Relaxed surfaces of PaSiSe (I4/mmm)

Miller indices refer to the conventional cell with roughly a = 3.9 Å, c = 16.9 Å. A slab's termination, or an adsorbate's site, needn't be the most stable one. Unless it was free, the lattice is the bulk crystal's, which may come from another functional.

A (101) slab (6 Pa, 6 Se and 6 Si atoms, net moment 2.1 μB), relaxed in r2SCAN with the first 6 atoms held:
18
Lattice="3.918 0 0 -1.959 8.5853 0 0 0 26.2337" pbc="T T F"
Si 1.959 8.138 11.565
Se 1.959 2.583 12.275
Pa 1.959 5.61 12.984
Si 0 7.691 13.472
Pa 0 1.187 13.96
Se 0 4.214 14.669
Si 0 0.211 7.984
Se 1.959 3.605 8.397
Pa 1.959 6.361 9.3
Si 0 8.544 9.518
Pa 0 2.157 10.003
Se 0 5.07 10.935
Si 1.959 7.223 15.418
Se 1.959 1.719 16.039
Pa 1.959 4.618 16.891
Si 0 6.888 17.212
Pa 0 0.429 17.673
Se 0 3.249 18.581

A (110) slab (8 Pa, 8 Se and 8 Si atoms, net moment 4.7 μB), relaxed in r2SCAN:
24
Lattice="5.5409 0 0 -2.7705 8.3588 0 0 0 26.5818" pbc="T T F"
Si 0.116 0 8.178
Se 2.886 2.938 8.875
Se 0.116 5.421 8.875
Pa 0.116 2.507 9.314
Pa 2.886 5.852 9.314
Si 1.346 0 10.351
Si 4.429 0 10.351
Pa 2.889 2.062 11.794
Pa 0.119 6.296 11.794
Se 0.118 3.155 12.005
Se 2.889 5.204 12.005
Si 1.502 0 13.29
Si 4.272 0 13.292
Se 2.889 3.155 14.577
Se 0.118 5.204 14.577
Pa 0.119 2.062 14.788
Pa 2.889 6.296 14.788
Si 1.658 0 16.231
Si 4.117 0 16.231
Pa 2.886 2.507 17.268
Pa 0.116 5.852 17.268
Se 0.116 2.938 17.707
Se 2.886 5.421 17.707
Si 2.887 0 18.404

A (110) slab (8 Pa, 8 Se and 8 Si atoms, net moment 3.3 μB), relaxed in r2SCAN with the first 12 atoms held:
24
Lattice="5.5409 0 0 -2.7705 8.3588 0 0 0 25.1966" pbc="T T F"
Si 1.385 0 10.52
Si 4.156 0 10.52
Pa 2.77 2.138 11.906
Se 0 3.113 11.906
Se 2.77 5.246 11.906
Pa 0 6.221 11.906
Si 1.385 0 13.291
Si 4.156 0 13.291
Pa 0 2.138 14.676
Se 2.77 3.113 14.676
Se 0 5.246 14.676
Pa 2.77 6.221 14.676
Si 1.231 0 8.031
Si 4.31 0 8.031
Se 2.77 3.107 9.043
Se 0 5.252 9.043
Pa 0 2.254 9.21
Pa 2.77 6.105 9.21
Si 1.518 0 15.99
Si 4.023 0 15.99
Pa 2.77 2.277 17.28
Pa 0 6.081 17.28
Se 0 3.018 17.668
Se 2.77 5.341 17.668
